Relaxed crystal structures

PbCu3V2O8Cl2 (Ibam), relaxed in r2SCAN:
{"group": "Ibam", "cell": {"a": 8.926, "b": 11.137, "c": 9.287}, "sites": [["Pb", "4a", 0, 0, 0.25], ["Cu", "4d", 0.5, 0, 0], ["Cu", "8j", 0.2495, 0.3294, 0], ["V", "8g", 0, 0.2954, 0.25], ["O", "16k", 0.0978, 0.3896, 0.1343], ["O", "16k", 0.1152, 0.2024, 0.3429], ["Cl", "8j", 0.1871, 0.0842, 0]]}

PbCuO3 (Cc), relaxed in r2SCAN:
{"group": "Cc", "cell": {"a": 9.133, "b": 5.547, "c": 5.651, "beta": 122.86}, "sites": [["Pb", "4a", 0, 0.254, 0], ["Cu", "4a", 0.2928, 0.249, 0.8635], ["O", "4a", 0.0457, 0.6247, 0.1531], ["O", "4a", 0.2479, 0.0966, 0.139], ["O", "4a", 0.8778, 0.0638, 0.176]]}

BaPbCu2O4 (I4mm), relaxed in r2SCAN:
{"group": "I4mm", "cell": {"a": 5.545, "c": 7.863}, "sites": [["Pb", "2a", 0, 0, 0.172], ["Ba", "2a", 0, 0, 0.7174], ["Cu", "4b", 0, 0.5, -0.0226], ["O", "8c", 0.241, 0.241, -0.0088]]}

NaPbCu2F7 (Cc), relaxed in r2SCAN:
{"group": "Cc", "cell": {"a": 10.361, "b": 10.742, "c": 7.404, "beta": 134.03}, "sites": [["Pb", "4a", 0.028, 0.4973, 0.056], ["Na", "4a", 0.7428, 0.2727, 0.508], ["Cu", "4a", 0.0239, -0.0005, 0.0572], ["Cu", "4a", 0.2745, 0.25, 0.5555], ["F", "4a", 1.014, 0.357, 0.7883], ["F", "4a", 0.2248, 0.106, 0.7113], ["F", "4a", 0.8235, 0.1035, 0.9068], ["F", "4a", 0.0241, 0.3275, 0.3049], ["F", "4a", 0.0293, 0.9391, 0.3129], ["F", "4a", 0.8104, 0.147, 0.2932], ["F", "4a", 0.2366, 0.1465, 0.3173]]}

Pb2Cu2OF6 (P1), relaxed in r2SCAN:
{"group": "P1", "cell": {"a": 7.423, "b": 7.429, "c": 7.75, "alpha": 117.56, "beta": 90.37, "gamma": 117.66}, "sites": [["Pb", "1a", 0, 0, 0], ["Pb", "1a", 0.0289, 0.4943, 0.9748], ["Pb", "1a", 0.0746, 0.5387, 0.5159], ["Pb", "1a", 0.5429, 0.0372, 0.0488], ["Cu", "1a", 0.0311, 0.9912, 0.4893], ["Cu", "1a", 0.5232, 0.4848, 0.9931], ["Cu", "1a", 0.5359, 0.4943, 0.4989], ["Cu", "1a", 0.5357, 0.9952, 0.4977], ["O", "1a", 0.0044, 0.3826, 0.201], ["O", "1a", 0.2091, 0.8709, 0.0096], ["F", "1a", 0.1751, 0.2212, 0.4166], ["F", "1a", 0.2248, 0.2509, 0.8545], ["F", "1a", 0.243, 0.9029, 0.4594], ["F", "1a", 0.4499, 0.7212, 0.1431], ["F", "1a", 0.4635, 0.7428, 0.5487], ["F", "1a", 0.4952, 0.3791, 0.2223], ["F", "1a", 0.5755, 0.6035, 0.7724], ["F", "1a", 0.589, 0.2412, 0.8448], ["F", "1a", 0.6117, 0.245, 0.4414], ["F", "1a", 0.8244, 0.7116, 0.1345], ["F", "1a", 0.8266, 0.0882, 0.5371], ["F", "1a", 0.8841, 0.7622, 0.5628]]}

PbCu2F6 (C2), relaxed in r2SCAN:
{"group": "C2", "cell": {"a": 9.356, "b": 5.869, "c": 5.754, "beta": 126.43}, "sites": [["Pb", "2a", 0, 0, 0], ["Cu", "4c", 0.7497, 0.0214, 0.2501], ["F", "4c", 0.7075, 0.2987, 0.9393], ["F", "4c", 0.7953, 0.7624, 0.5807], ["F", "2b", 0, 0.0881, 0.5], ["F", "2a", 0, 0.4512, 0]]}

PbCuNiF6 (P21), relaxed in r2SCAN:
{"group": "P2_1", "cell": {"a": 5.644, "b": 5.674, "c": 7.747, "beta": 90.27}, "sites": [["Pb", "2a", 0.7781, 0, 0.7514], ["Cu", "2a", 0.256, 0.0165, 0.4999], ["Ni", "2a", 0.745, 0.5118, -0.0005], ["F", "2a", 0.4926, 0.3111, 0.4597], ["F", "2a", 0.9911, 0.7325, 0.5398], ["F", "2a", 0.2291, 0.0713, 0.7504], ["F", "2a", 0.7384, 0.4473, 0.7496], ["F", "2a", 1.0093, 0.7527, 0.9683], ["F", "2a", 0.4808, 0.2818, 0.0346]]}

PbCu2O2(OH)2 (Cc), relaxed in r2SCAN:
{"group": "Cc", "cell": {"a": 8.879, "b": 9.119, "c": 7.179, "beta": 132.42}, "sites": [["Pb", "4a", 0.936, 0.6035, 0.018], ["Cu", "4a", -0.0367, -0.0098, -0.0172], ["Cu", "4a", 0.7416, 0.251, -0.0058], ["O", "4a", 0.7728, 0.1552, 0.2592], ["O", "4a", 0.1822, 0.1266, 0.2242], ["O", "4a", -0.0073, 0.3608, 0.2492], ["O", "4a", -0.0472, 0.9138, 0.2293], ["H", "4a", -0.1858, 0.8785, 0.1072], ["H", "4a", 0.1617, 0.1919, 0.103]]}

LiPbCu2F7 (Cc), relaxed in HSE06:
{"group": "Cc", "cell": {"a": 10.452, "b": 10.596, "c": 7.63, "beta": 134.58}, "sites": [["Pb", "4a", 0.028, 0.4885, 0.056], ["Li", "4a", 0.6619, 0.289, 0.3793], ["Cu", "4a", 0.0219, 0.002, 0.0644], ["Cu", "4a", 0.273, 0.2509, 0.5625], ["F", "4a", 0.0269, 0.3544, 0.7882], ["F", "4a", 0.2131, 0.1143, 0.7186], ["F", "4a", 0.821, 0.1033, 0.9158], ["F", "4a", 0.0211, 0.3298, 0.3104], ["F", "4a", 0.0371, 0.9372, 0.3303], ["F", "4a", 0.809, 0.141, 0.2886], ["F", "4a", 0.234, 0.1403, 0.3375]]}

PbCuFeS3 (Cc), relaxed in r2SCAN:
{"group": "Cc", "cell": {"a": 11.994, "b": 7.087, "c": 6.254, "beta": 87.26}, "sites": [["Pb", "4a", 0.158, 0.3144, 0.955], ["Cu", "4a", 0.8336, 0.3442, -0.0058], ["Fe", "4a", 0.9835, 0.1598, 0.4769], ["S", "4a", 0.1603, 0.2723, 0.4098], ["S", "4a", 0.8605, 0.3638, 0.35], ["S", "4a", 0.9531, 0.1256, 0.8328]]}

PbCu2Mn2Fe2S7 (C2), relaxed in r2SCAN:
{"group": "C2", "cell": {"a": 12.044, "b": 5.336, "c": 8.975, "beta": 95.89}, "sites": [["Pb", "2a", 0, 0, 0], ["Mn", "4c", 0.2195, 0.4513, 0.1511], ["Cu", "4c", 0.9294, 0.4757, 0.3031], ["Fe", "4c", 0.1468, -0.04, 0.4424], ["S", "4c", 0.0828, 0.2351, 0.2704], ["S", "4c", 0.2854, 0.7182, 0.3613], ["S", "2b", 0, 0.7267, 0.5], ["S", "4c", 0.8517, 0.6524, 0.0798]]}

AgPbCuMn2Te4 (Fmm2), relaxed in r2SCAN:
{"group": "Fmm2", "cell": {"a": 8.83, "b": 9.27, "c": 13.769}, "sites": [["Pb", "4a", 0, 0, 0], ["Cu", "4a", 0, 0, 0.2397], ["Ag", "4a", 0, 0, 0.5054], ["Mn", "8b", 0.25, 0.25, 0.2555], ["Te", "8d", 0.2657, 0, 0.1489], ["Te", "8c", 0, 0.2755, 0.8684]]}

AgPbCuMn2Te4 (Cmc21), relaxed in r2SCAN:
{"group": "Cmc2_1", "cell": {"a": 9.23, "b": 8.649, "c": 13.404}, "sites": [["Ag", "4a", 0, 0.2192, 0], ["Pb", "4a", 0, 0.3357, 0.4759], ["Cu", "4a", 0, 0.2907, 0.7513], ["Mn", "8b", 0.2351, 0.0666, 0.7494], ["Te", "4a", 0, 0.0545, 0.6224], ["Te", "4a", 0, 0.4325, 0.1617], ["Te", "8b", 0.2302, 0.3171, 0.873]]}

BaPbCu2O4 (I4mm), relaxed in HSE06:
{"group": "I4mm", "cell": {"a": 5.566, "c": 7.913}, "sites": [["Pb", "2a", 0, 0, 0.17], ["Ba", "2a", 0, 0, 0.7181], ["Cu", "4b", 0, 0.5, -0.0175], ["O", "8c", 0.2405, 0.2405, -0.0024]]}
